Relaxed structures from a DFT study of Co on W's site at the top of the slip by 1/2[1-11] on (110) in W (Im-3m)

They can include metastable forms and reference structures, such as a clean host or a free molecule. Learned potentials proposed many of the starting structures, and made any amorphous part.

A guest at one site (CoW119, net moment 2.5 μB), relaxed in r2SCAN with the slip held:
120
Lattice="7.3183 -5.1748 0 1.8296 10.3497 0 0.4574 -1.2937 22.5901" pbc="T T T"
W 4.575 -1.295 1.031
W 7.318 -1.297 1.035
W 0.913 1.29 1.039
W 3.656 1.292 1.034
W 6.402 1.293 1.033
W 2.745 3.882 1.033
W 5.491 3.883 1.035
W 8.235 3.885 1.038
W 1.829 6.472 1.035
W 4.573 6.469 1.031
W 5.505 -3.894 1.052
W 1.813 -1.281 1.053
Co 7.317 -5.177 3.27
W 3.659 -2.587 3.271
W 6.407 -2.597 3.271
W 2.739 -0.002 3.27
W 5.494 0.007 3.271
W 8.234 0 3.272
W 1.815 2.564 3.271
W 4.574 2.588 3.272
W 7.333 2.611 3.271
W 3.654 5.168 3.271
W 6.409 5.178 3.271
W 2.741 7.773 3.271
W 5.504 -3.893 5.486
W 1.814 -1.282 5.486
W 4.574 -1.294 5.506
W 7.318 -1.297 5.505
W 0.911 1.29 5.5
W 3.656 1.292 5.505
W 6.403 1.293 5.506
W 2.745 3.882 5.506
W 5.492 3.883 5.505
W 8.236 3.885 5.5
W 1.83 6.472 5.504
W 4.574 6.469 5.507
W 7.319 -5.175 7.735
W 3.659 -2.588 7.724
W 6.402 -2.588 7.74
W 2.744 -0.001 7.74
W 5.489 -0.001 7.738
W 8.233 0 7.737
W 1.831 2.586 7.738
W 4.574 2.587 7.737
W 7.317 2.588 7.739
W 3.659 5.176 7.739
W 6.404 5.176 7.74
W 2.746 7.763 7.741
W 5.488 -3.881 9.979
W 1.831 -1.295 9.979
W 4.574 -1.294 9.981
W 7.32 -1.296 9.982
W 0.913 1.292 9.98
W 3.659 1.293 9.982
W 6.404 1.295 9.978
W 2.743 3.88 9.979
W 5.489 3.882 9.983
W 8.235 3.882 9.98
W 1.828 6.471 9.984
W 4.574 6.468 9.982
W 6.861 -3.879 12.42
W 3.201 -1.291 12.421
W 5.945 -1.294 12.417
W 2.286 1.294 12.42
W 5.032 1.294 12.418
W 7.776 1.29 12.418
W 1.373 3.882 12.418
W 4.116 3.88 12.417
W 6.861 3.88 12.421
W 3.203 6.47 12.421
W 5.946 6.466 12.42
W 2.288 9.057 12.418
W 5.031 -2.588 14.664
W 7.775 -2.587 14.663
W 1.371 0.001 14.664
W 4.117 0 14.663
W 6.861 0 14.664
W 3.202 2.588 14.664
W 5.946 2.587 14.664
W 8.691 2.587 14.663
W 2.288 5.175 14.662
W 5.032 5.175 14.664
W 7.776 5.174 14.662
W 4.117 7.763 14.663
W 6.861 -3.881 16.901
W 3.201 -1.293 16.9
W 5.946 -1.294 16.901
W 2.287 1.294 16.899
W 5.031 1.294 16.901
W 7.776 1.293 16.899
W 1.372 3.881 16.902
W 4.117 3.881 16.9
W 6.862 3.881 16.9
W 3.202 6.469 16.901
W 5.946 6.468 16.899
W 2.287 9.056 16.9
W 5.032 -2.587 19.142
W 7.776 -2.588 19.14
W 1.371 -0.001 19.142
W 4.116 0.001 19.14
W 6.861 0.001 19.143
W 3.202 2.587 19.142
W 5.947 2.587 19.14
W 8.691 2.588 19.142
W 2.286 5.176 19.141
W 5.031 5.175 19.142
W 7.775 5.176 19.143
W 4.118 7.761 19.142
W 6.861 -3.882 21.384
W 3.202 -1.294 21.385
W 5.946 -1.294 21.384
W 2.287 1.293 21.385
W 5.031 1.294 21.388
W 7.776 1.294 21.384
W 1.372 3.881 21.387
W 4.117 3.882 21.384
W 6.861 3.881 21.385
W 3.202 6.469 21.385
W 5.946 6.468 21.398
W 2.287 9.056 21.388

A guest at one site (CoW119, net moment 2 μB), relaxed in r2SCAN with the slip held:
120
Lattice="7.3183 -5.1748 0 1.8296 10.3497 0 0.4574 -1.2937 22.5901" pbc="T T T"
W 5.489 -3.881 1.032
W 1.829 -1.294 1.032
W 4.575 -1.294 1.031
W 7.319 -1.294 1.033
W 0.915 1.294 1.032
W 3.659 1.293 1.032
W 6.403 1.294 1.032
W 2.745 3.881 1.031
W 5.489 3.881 1.034
W 8.233 3.881 1.031
W 1.83 6.468 1.034
W 4.574 6.469 1.033
W 7.319 -5.174 3.278
W 3.659 -2.588 3.278
W 6.402 -2.586 3.277
W 2.746 -0.001 3.277
W 5.489 0.001 3.278
W 8.234 0 3.276
W 1.829 2.587 3.278
W 4.574 2.588 3.277
W 7.318 2.588 3.279
W 3.659 5.174 3.28
W 6.404 5.174 3.276
W 2.743 7.762 3.277
W 5.487 -3.88 5.521
W 1.829 -1.296 5.52
W 4.574 -1.294 5.528
W 7.318 -1.292 5.52
W 0.915 1.294 5.515
W 3.661 1.292 5.521
W 6.404 1.294 5.518
W 2.745 3.883 5.517
W 5.489 3.881 5.522
W 8.232 3.879 5.517
W 1.829 6.469 5.523
W 4.573 6.468 5.518
W 7.314 -5.172 7.761
W 3.658 -2.587 7.759
W 6.423 -2.601 7.756
W 2.725 0.013 7.757
W 5.492 0 7.76
W 8.235 -0.004 7.757
W 1.834 2.585 7.761
W 4.575 2.584 7.756
W 7.318 2.587 7.759
W 3.66 5.176 7.758
W 6.401 5.177 7.755
W 2.742 7.766 7.757
Co 0.915 1.295 9.871
W 5.516 -3.871 9.998
W 1.82 -1.255 9.994
W 4.574 -1.292 9.97
W 7.328 -1.338 9.996
W 3.63 1.283 9.999
W 6.424 1.287 10.002
W 2.722 3.842 9.991
W 5.488 3.882 9.993
W 8.255 3.92 9.992
W 1.83 6.468 10.001
W 4.554 6.477 10.002
W 6.876 -3.875 12.327
W 2.269 1.287 12.327
W 3.197 -1.285 12.405
W 5.953 -1.301 12.41
W 5.025 1.297 12.419
W 7.77 1.294 12.438
W 1.377 3.911 12.438
W 4.115 3.884 12.419
W 6.862 3.877 12.421
W 3.209 6.47 12.436
W 5.953 6.464 12.42
W 2.28 9.027 12.437
W 5.039 -2.593 14.642
W 7.778 -2.596 14.636
W 1.371 0.008 14.634
W 4.107 0.006 14.643
W 6.856 -0.001 14.665
W 3.197 2.589 14.651
W 5.941 2.589 14.661
W 8.689 2.587 14.668
W 2.29 5.175 14.668
W 5.035 5.174 14.66
W 7.781 5.173 14.652
W 4.121 7.763 14.665
W 6.862 -3.88 16.885
W 3.203 -1.293 16.887
W 5.945 -1.294 16.887
W 2.285 1.292 16.885
W 5.029 1.294 16.892
W 7.774 1.293 16.896
W 1.371 3.879 16.892
W 4.116 3.879 16.893
W 6.862 3.883 16.893
W 3.204 6.469 16.896
W 5.949 6.468 16.893
W 2.289 9.057 16.893
W 5.032 -2.587 19.133
W 7.774 -2.589 19.132
W 1.374 0.002 19.132
W 4.116 0 19.134
W 6.86 -0.001 19.133
W 3.201 2.588 19.132
W 5.945 2.587 19.135
W 8.691 2.589 19.134
W 2.286 5.173 19.135
W 5.032 5.176 19.134
W 7.777 5.175 19.134
W 4.117 7.763 19.135
W 6.861 -3.881 21.379
W 3.202 -1.293 21.379
W 5.946 -1.295 21.38
W 2.287 1.294 21.38
W 5.032 1.294 21.378
W 7.776 1.293 21.381
W 1.372 3.881 21.379
W 4.116 3.881 21.381
W 6.861 3.882 21.38
W 3.203 6.47 21.379
W 5.946 6.468 21.38
W 2.287 9.056 21.38

A guest at one site (CoW119, net moment 2.2 μB), relaxed in r2SCAN with the slip held:
120
Lattice="7.3183 -5.1748 0 1.8296 10.3497 0 0.4574 -1.2937 22.5901" pbc="T T T"
W 5.488 -3.88 1.035
W 1.83 -1.295 1.035
W 4.574 -1.293 1.033
W 7.319 -1.294 1.033
W 0.914 1.293 1.034
W 3.658 1.294 1.033
W 6.403 1.294 1.034
W 2.744 3.881 1.034
W 5.489 3.881 1.033
W 8.234 3.882 1.034
W 1.829 6.469 1.033
W 4.574 6.468 1.033
W 7.319 -5.175 3.28
W 3.659 -2.587 3.289
W 6.403 -2.587 3.276
W 2.745 0 3.277
W 5.489 0 3.276
W 8.233 0 3.278
W 1.829 2.587 3.276
W 4.574 2.588 3.279
W 7.318 2.588 3.276
W 3.659 5.175 3.276
W 6.403 5.175 3.277
W 2.745 7.761 3.276
W 5.504 -3.894 5.535
W 1.814 -1.282 5.535
W 4.574 -1.294 5.517
W 7.317 -1.296 5.515
W 0.912 1.291 5.524
W 3.656 1.291 5.517
W 6.403 1.293 5.515
W 2.745 3.882 5.515
W 5.491 3.883 5.517
W 8.237 3.885 5.523
W 1.83 6.471 5.515
W 4.574 6.468 5.518
Co 7.317 -5.176 7.738
W 3.659 -2.588 7.741
W 6.407 -2.594 7.745
W 5.495 0.004 7.746
W 8.233 0 7.748
W 1.814 2.567 7.74
W 4.574 2.588 7.747
W 7.333 2.608 7.74
W 3.652 5.17 7.746
W 2.742 7.77 7.745
W 2.735 0.001 7.752
W 6.414 5.175 7.753
W 5.502 -3.894 9.945
W 1.817 -1.281 9.947
W 4.565 -1.29 9.99
W 7.321 -1.295 9.987
W 0.897 1.302 9.972
W 3.657 1.296 9.98
W 6.406 1.296 9.985
W 2.742 3.879 9.985
W 5.491 3.878 9.981
W 8.251 3.873 9.973
W 1.826 6.471 9.985
W 4.582 6.464 9.99
W 6.867 -3.873 12.4
W 3.196 -1.298 12.404
W 5.947 -1.288 12.423
W 2.288 1.288 12.413
W 5.03 1.293 12.42
W 7.776 1.295 12.417
W 1.373 3.88 12.418
W 4.118 3.882 12.421
W 6.86 3.886 12.414
W 3.201 6.463 12.422
W 5.952 6.473 12.402
W 2.279 9.048 12.399
W 5.031 -2.588 14.656
W 7.777 -2.589 14.659
W 1.372 -0.001 14.652
W 4.116 0 14.66
W 6.862 0 14.662
W 3.201 2.587 14.66
W 5.947 2.588 14.66
W 8.69 2.589 14.66
W 2.286 5.175 14.662
W 5.031 5.175 14.661
W 7.776 5.176 14.653
W 4.116 7.762 14.655
W 6.861 -3.881 16.893
W 3.201 -1.294 16.894
W 5.946 -1.294 16.895
W 2.287 1.292 16.894
W 5.031 1.294 16.895
W 7.776 1.294 16.896
W 1.372 3.88 16.896
W 4.117 3.881 16.895
W 6.861 3.882 16.895
W 3.202 6.469 16.896
W 5.947 6.469 16.893
W 2.287 9.056 16.892
W 5.031 -2.588 19.137
W 7.775 -2.588 19.136
W 1.372 0 19.136
W 4.116 0 19.136
W 6.861 0 19.137
W 3.202 2.587 19.137
W 5.946 2.588 19.137
W 8.691 2.588 19.137
W 2.288 5.175 19.136
W 5.032 5.175 19.137
W 7.776 5.174 19.135
W 4.117 7.762 19.136
W 6.861 -3.881 21.383
W 3.201 -1.293 21.382
W 5.945 -1.294 21.383
W 2.287 1.294 21.382
W 5.032 1.294 21.383
W 7.776 1.294 21.382
W 1.372 3.881 21.383
W 4.117 3.881 21.383
W 6.861 3.881 21.383
W 3.202 6.469 21.383
W 5.946 6.468 21.381
W 2.288 9.056 21.383

A guest at one site (CoW119, net moment 2.4 μB), relaxed in r2SCAN with the slip held:
120
Lattice="7.3183 -5.1748 0 1.8296 10.3497 0 0.4574 -1.2937 22.5901" pbc="T T T"
W 5.489 -3.881 1.034
W 1.83 -1.293 1.033
W 4.574 -1.293 1.045
W 7.318 -1.294 1.033
W 0.915 1.294 1.036
W 3.659 1.293 1.033
W 6.403 1.293 1.032
W 2.744 3.881 1.034
W 5.489 3.881 1.036
W 8.233 3.882 1.034
W 1.83 6.468 1.035
W 4.574 6.469 1.032
W 7.32 -5.173 3.28
W 3.659 -2.586 3.274
W 6.42 -2.599 3.291
W 2.729 0.012 3.292
W 5.49 -0.001 3.274
W 8.233 -0.003 3.276
W 1.827 2.584 3.278
W 4.572 2.586 3.276
W 7.317 2.586 3.276
W 3.66 5.176 3.276
W 6.406 5.177 3.276
W 2.745 7.766 3.276
W 5.497 -3.879 5.513
W 1.826 -1.284 5.51
W 4.574 -1.294 5.509
W 7.322 -1.305 5.511
Co 0.916 1.296 5.504
W 3.65 1.292 5.511
W 6.408 1.299 5.509
W 2.73 3.861 5.507
W 5.489 3.88 5.512
W 8.247 3.903 5.507
W 1.83 6.468 5.511
W 4.569 6.463 5.51
W 7.327 -5.169 7.734
W 3.662 -2.588 7.743
W 6.421 -2.601 7.718
W 2.727 0.012 7.718
W 5.486 0.001 7.743
W 8.234 -0.003 7.738
W 1.822 2.582 7.733
W 4.571 2.586 7.737
W 7.32 2.587 7.741
W 3.658 5.175 7.741
W 6.407 5.176 7.737
W 2.743 7.766 7.739
W 5.495 -3.89 9.983
W 1.836 -1.294 9.98
W 4.575 -1.293 9.96
W 7.311 -1.293 9.98
W 0.915 1.293 9.975
W 3.654 1.302 9.983
W 6.402 1.295 9.983
W 2.747 3.88 9.984
W 5.488 3.881 9.976
W 8.23 3.881 9.984
W 1.83 6.469 9.979
W 4.575 6.468 9.984
W 6.859 -3.88 12.416
W 3.203 -1.294 12.413
W 5.946 -1.294 12.414
W 2.287 1.294 12.417
W 5.033 1.293 12.418
W 7.778 1.293 12.418
W 1.371 3.879 12.421
W 4.115 3.881 12.416
W 6.863 3.881 12.415
W 3.2 6.47 12.419
W 5.943 6.469 12.421
W 2.288 9.058 12.422
W 5.032 -2.587 14.661
W 7.774 -2.588 14.662
W 1.373 0 14.66
W 4.117 0 14.661
W 6.861 0 14.662
W 3.202 2.587 14.662
W 5.946 2.588 14.661
W 8.69 2.589 14.662
W 2.287 5.174 14.662
W 5.032 5.174 14.661
W 7.775 5.175 14.662
W 4.117 7.762 14.663
W 6.861 -3.882 16.897
W 3.202 -1.294 16.897
W 5.946 -1.293 16.898
W 2.287 1.294 16.898
W 5.032 1.293 16.897
W 7.776 1.294 16.898
W 1.372 3.881 16.898
W 4.117 3.881 16.898
W 6.86 3.882 16.898
W 3.202 6.468 16.897
W 5.947 6.469 16.898
W 2.287 9.056 16.898
W 5.031 -2.588 19.138
W 7.776 -2.587 19.14
W 1.373 0 19.14
W 4.116 0 19.14
W 6.861 0 19.14
W 3.202 2.587 19.138
W 5.946 2.587 19.14
W 8.691 2.587 19.138
W 2.287 5.175 19.141
W 5.031 5.175 19.14
W 7.776 5.175 19.14
W 4.117 7.762 19.14
W 6.86 -3.88 21.386
W 3.204 -1.295 21.385
W 5.946 -1.294 21.384
W 2.286 1.293 21.385
W 5.03 1.295 21.383
W 7.776 1.294 21.384
W 1.373 3.88 21.383
W 4.117 3.881 21.385
W 6.862 3.88 21.383
W 3.201 6.469 21.384
W 5.946 6.468 21.385
W 2.287 9.057 21.385

A guest at one site (CoW119, net moment 2.5 μB), relaxed in r2SCAN with the slip held:
120
Lattice="7.3183 -5.1748 0 1.8296 10.3497 0 0.4574 -1.2937 22.5901" pbc="T T T"
W 5.495 -3.88 1.029
W 1.827 -1.285 1.029
W 4.574 -1.294 1.029
W 7.321 -1.304 1.029
Co 0.916 1.296 1.029
W 3.652 1.292 1.028
W 6.408 1.3 1.029
W 2.729 3.858 1.028
W 5.489 3.881 1.028
W 8.249 3.905 1.028
W 1.829 6.468 1.029
W 4.569 6.462 1.029
W 6.42 -2.599 3.248
W 2.728 0.012 3.248
W 7.32 -5.171 3.261
W 3.659 -2.586 3.268
W 5.489 -0.001 3.268
W 8.233 -0.003 3.266
W 1.828 2.583 3.262
W 4.572 2.586 3.265
W 7.317 2.586 3.266
W 3.66 5.176 3.266
W 6.406 5.177 3.265
W 2.744 7.766 3.266
W 5.488 -3.88 5.505
W 1.83 -1.293 5.505
W 4.574 -1.294 5.493
W 7.318 -1.294 5.505
W 0.915 1.294 5.502
W 3.66 1.293 5.505
W 6.403 1.293 5.506
W 2.745 3.88 5.505
W 5.489 3.881 5.502
W 8.232 3.882 5.504
W 1.83 6.468 5.502
W 4.575 6.469 5.505
W 7.319 -5.173 7.739
W 3.659 -2.587 7.739
W 6.402 -2.587 7.738
W 2.746 -0.001 7.738
W 5.489 0 7.739
W 8.234 -0.001 7.74
W 1.83 2.587 7.739
W 4.573 2.588 7.74
W 7.319 2.588 7.739
W 3.659 5.174 7.739
W 6.404 5.174 7.741
W 2.743 7.763 7.739
W 5.488 -3.881 9.984
W 1.829 -1.294 9.982
W 4.574 -1.293 9.984
W 7.318 -1.295 9.983
W 0.915 1.293 9.983
W 3.659 1.293 9.982
W 6.404 1.293 9.981
W 2.746 3.881 9.985
W 5.49 3.882 9.981
W 8.233 3.881 9.985
W 1.829 6.468 9.98
W 4.573 6.471 9.982
W 6.862 -3.88 12.422
W 3.202 -1.294 12.42
W 5.946 -1.293 12.423
W 2.287 1.294 12.422
W 5.032 1.295 12.421
W 7.775 1.293 12.421
W 1.371 3.883 12.421
W 4.116 3.882 12.422
W 6.86 3.881 12.422
W 3.202 6.468 12.42
W 5.947 6.467 12.422
W 2.287 9.056 12.423
W 5.031 -2.587 14.666
W 7.776 -2.588 14.667
W 1.372 0 14.667
W 4.116 0 14.666
W 6.86 0 14.667
W 3.202 2.587 14.665
W 5.946 2.587 14.667
W 8.691 2.587 14.665
W 2.287 5.175 14.667
W 5.032 5.175 14.668
W 7.776 5.175 14.667
W 4.117 7.762 14.666
W 6.86 -3.881 16.904
W 3.202 -1.295 16.904
W 5.946 -1.294 16.902
W 2.287 1.293 16.903
W 5.03 1.295 16.902
W 7.776 1.294 16.903
W 1.373 3.88 16.901
W 4.117 3.881 16.903
W 6.862 3.88 16.902
W 3.201 6.469 16.902
W 5.946 6.469 16.903
W 2.288 9.057 16.903
W 7.776 -2.588 19.141
W 1.372 0 19.145
W 4.117 0 19.141
W 6.861 0 19.141
W 3.201 2.587 19.143
W 5.946 2.587 19.145
W 8.691 2.588 19.143
W 2.287 5.175 19.144
W 5.031 5.175 19.141
W 7.776 5.175 19.142
W 4.117 7.763 19.141
W 5.031 -2.587 19.154
W 6.879 -3.894 21.403
W 3.184 -1.281 21.403
W 5.946 -1.294 21.382
W 2.285 1.29 21.388
W 5.029 1.291 21.386
W 7.774 1.293 21.384
W 1.372 3.878 21.386
W 4.117 3.882 21.385
W 6.863 3.883 21.386
W 3.202 6.472 21.386
W 5.946 6.469 21.382
W 2.288 9.06 21.39
